Relaxed surfaces of H3Re2Mo2 (Pbam)

Miller indices refer to the conventional cell with roughly a = 4.6 Å, b = 10.0 Å, c = 2.9 Å. A slab's termination, or an adsorbate's site, needn't be the most stable one. Unless it was free, the lattice is the bulk crystal's, which may come from another functional.

A (010) slab (12 H, 8 Mo and 8 Re atoms), relaxed in r2SCAN with the first 14 atoms held:
28
Lattice="2.8833 0 0 0 4.5755 0 0 0 33.6633" pbc="T T F"
H 0 0.007 12.272
H 0 2.295 12.306
Mo 1.442 3.468 13.151
Re 0 1.094 13.971
H 1.442 2.288 14.78
Re 0 3.481 15.589
Mo 1.442 1.108 16.409
H 0 2.28 17.254
H 0 4.568 17.288
Mo 1.442 3.395 18.133
Re 0 1.194 18.953
H 1.442 0 19.762
Re 0 3.382 20.571
Mo 1.442 1.18 21.391
H 0 2.255 7.451
H 0 4.508 7.541
Mo 1.442 3.373 8.265
Re 0 1.2 8.993
H 1.442 0.108 9.71
Re 0 3.374 10.605
Mo 1.442 1.18 11.425
H 0 2.298 22.25
H 0 4.564 22.189
Mo 1.442 3.468 23.132
Re 0 1.076 23.937
H 1.442 2.455 24.92
Re 0 3.572 25.548
Mo 1.442 1.073 26.244

A (010) slab (12 H, 8 Mo and 8 Re atoms), relaxed in r2SCAN:
28
Lattice="2.8833 0 0 0 4.5755 0 0 0 34.4741" pbc="T T F"
H 0 4.462 7.509
Mo 1.442 3.382 8.248
Re 0 1.245 8.957
H 1.442 0.139 9.635
Re 0 3.354 10.567
Mo 1.442 1.183 11.37
H 0 0.016 12.267
H 0 2.278 12.327
Mo 1.442 3.46 13.118
Re 0 1.097 13.937
H 1.442 2.283 14.745
Re 0 3.469 15.56
Mo 1.442 1.104 16.378
H 0 2.272 17.224
H 0 4.56 17.251
Mo 1.442 3.392 18.096
Re 0 1.181 18.915
H 1.442 4.571 19.729
Re 0 3.385 20.537
Mo 1.442 1.172 21.356
H 0 4.566 22.147
H 0 2.304 22.207
Mo 1.442 3.471 23.104
Re 0 1.066 23.907
H 1.442 2.427 24.839
Re 0 3.533 25.517
Mo 1.442 1.094 26.226
H 0 2.174 26.965

A (100) slab (36 H, 24 Mo and 24 Re atoms), relaxed in r2SCAN:
84
Lattice="5.7666 0 0 0 9.9642 0 0 0 28.3215" pbc="T T F"
H 0.01 2.56 7.467
H 2.873 2.56 7.467
H 4.325 4.902 7.608
Mo 1.442 1.649 8.434
Mo 4.325 1.638 8.425
Re 0.068 4.198 8.514
Re 2.816 4.198 8.514
Mo 1.442 6.576 8.548
Mo 4.325 6.609 8.518
Re 0.007 9.14 8.563
Re 2.877 9.14 8.563
H 2.9 7.5 9.445
H 5.75 7.5 9.445
H 1.442 0.047 9.53
H 4.325 0.041 9.545
H 2.887 2.392 9.615
H 5.763 2.392 9.615
Mo 1.442 3.35 10.637
Mo 4.325 3.358 10.603
Re 0 5.783 10.637
Re 2.883 5.783 10.637
Re 2.887 0.816 10.69
Re 5.763 0.816 10.69
Mo 1.442 8.323 10.709
Mo 4.325 8.323 10.705
H 1.442 4.991 11.849
H 2.887 7.463 11.838
H 5.763 7.463 11.838
H 2.884 2.491 11.879
H 5.766 2.491 11.879
H 4.325 4.982 11.859
Mo 1.442 1.635 13.029
Mo 4.325 1.638 13.023
Re 0.002 9.151 13.034
Re 2.882 9.151 13.034
Re 0.001 4.179 13.082
Re 2.883 4.179 13.082
Mo 1.442 6.609 13.088
Mo 4.325 6.607 13.094
H 0.004 7.515 14.14
H 2.879 7.515 14.14
H 1.442 -0.001 14.169
H 4.325 0.001 14.152
H 2.887 2.449 14.181
H 5.763 2.449 14.181
Mo 1.442 3.357 15.228
Mo 4.325 3.355 15.234
Re 2.884 5.786 15.239
Re 5.766 5.786 15.239
Re 2.885 0.813 15.287
Re 5.765 0.813 15.287
Mo 1.442 8.327 15.298
Mo 4.325 8.329 15.293
H 0.001 7.473 16.443
H 2.883 7.473 16.443
H 0.004 2.502 16.483
H 2.879 2.502 16.483
H 1.442 4.982 16.462
H 4.325 4.973 16.473
Mo 1.442 1.641 17.617
Mo 4.325 1.641 17.613
Re 0.003 9.148 17.631
Re 2.88 9.148 17.631
Re 0 4.181 17.684
Re 2.883 4.181 17.684
Mo 1.442 6.607 17.719
Mo 4.325 6.614 17.684
H 0.004 7.572 18.706
H 2.879 7.572 18.706
H 1.442 9.923 18.776
H 4.325 9.918 18.791
H 0.016 2.464 18.877
H 2.867 2.464 18.877
Re 2.89 0.824 19.759
Re 5.76 0.824 19.759
Mo 1.442 3.355 19.804
Mo 4.325 3.389 19.773
Re 2.951 5.766 19.807
Re 5.699 5.766 19.807
Mo 1.442 8.326 19.897
Mo 4.325 8.315 19.887
H 1.442 5.062 20.714
H 2.894 7.404 20.855
H 5.756 7.404 20.855

A (110) slab (18 H, 12 Mo and 12 Re atoms), relaxed in r2SCAN with the first 17 atoms held:
42
Lattice="2.8833 0 0 0 10.9645 0 0 0 26.6614" pbc="T T F"
Mo 1.442 5.419 11.055
H 1.442 1.909 11.448
H 1.442 7.392 11.448
Mo 1.442 9.364 11.841
Re 0 3.143 12.195
H 0 5.14 12.474
H 0 10.629 12.487
Re 0 7.155 12.87
Mo 1.442 0.922 13.2
Mo 1.442 4.807 13.854
Re 0 9.538 14.184
H 0 0.588 14.581
H 0 6.064 14.567
Re 0 2.586 14.859
Mo 1.442 7.328 15.213
H 1.442 3.819 15.606
H 1.442 9.301 15.606
H 0 8.037 6.804
H 1.442 0.977 7.035
H 1.442 5.39 7.52
Mo 1.442 7.376 7.84
Re 0 1.092 8.203
H 0 3.288 8.337
Re 0 5.251 8.716
Mo 1.442 9.979 9.072
Mo 1.442 2.878 9.629
Re 0 7.605 10.004
H 0 9.478 10.357
H 0 4.108 10.471
Re 0 0.672 10.713
Mo 1.442 0.318 16.01
Re 0 5.047 16.366
H 0 1.635 16.549
H 0 7.083 16.69
Re 0 9.082 16.992
Mo 1.442 2.801 17.453
Mo 1.442 6.831 18.128
Re 0 0.412 18.244
H 0 2.344 18.711
Re 0 4.63 18.74
Mo 1.442 9.279 19.186
H 0 7.701 19.337

A (021) slab (30 H, 20 Mo and 20 Re atoms), relaxed in r2SCAN:
70
Lattice="4.5755 0 0 0 11.5125 0 0 0 27.0747" pbc="T T F"
H 1.955 6.595 7.276
H 1.987 0.748 7.442
H 2.14 3.512 7.479
Mo 1.172 5.035 8.167
Mo 1.179 10.69 8.208
Re 1.074 2.16 8.291
Re 1.221 7.937 8.295
Mo 3.532 0.748 8.972
Re 3.534 3.546 8.964
Mo 3.384 6.508 8.987
Re 3.413 9.297 9.009
H 2.368 2.172 9.679
H 2.319 4.983 9.682
H 4.571 5.027 9.691
H 4.555 7.922 9.728
H 0.002 10.752 9.7
H 2.348 10.787 9.703
Re 1.095 0.719 10.622
Mo 1.112 3.56 10.61
Re 1.223 6.471 10.61
Mo 1.206 9.332 10.644
Re 3.504 2.122 11.413
Re 3.407 7.877 11.434
Mo 3.425 5.047 11.453
Mo 3.497 10.81 11.467
H 2.322 0.713 12.296
H 0.023 3.601 12.327
H 2.311 3.568 12.286
H 0.03 6.453 12.287
H 0.027 9.325 12.314
H 2.325 9.348 12.322
Mo 1.139 2.11 13.114
Re 1.209 5.032 13.139
Mo 1.191 7.865 13.11
Re 1.127 10.798 13.145
Re 3.496 0.683 13.936
Re 3.415 6.43 13.93
Mo 3.427 3.605 13.961
Mo 3.479 9.362 13.965
H 2.31 2.114 14.748
H 0.024 2.147 14.789
H 0.034 5.002 14.779
H 0.037 7.88 14.752
H 2.315 7.903 14.76
H 2.318 10.775 14.787
Mo 1.137 0.668 15.622
Mo 1.209 6.417 15.608
Re 1.119 9.35 15.64
Re 1.216 3.593 15.662
Mo 3.493 7.895 16.43
Mo 3.399 2.154 16.465
Re 3.382 4.996 16.453
Re 3.511 10.757 16.465
H 2.267 9.305 17.347
H 0.031 0.732 17.393
H 2.283 0.688 17.384
H 0.08 3.543 17.396
H 0.06 6.44 17.372
H 2.29 6.476 17.375
Re 1.247 2.169 18.111
Mo 1.244 4.966 18.102
Re 1.125 7.931 18.065
Mo 1.096 10.72 18.087
Re 3.362 3.555 18.784
Re 3.508 9.291 18.78
Mo 3.46 0.679 18.908
Mo 3.466 6.538 18.866
H 4.428 2.203 19.596
H 4.275 4.967 19.633
H 4.243 10.632 19.799
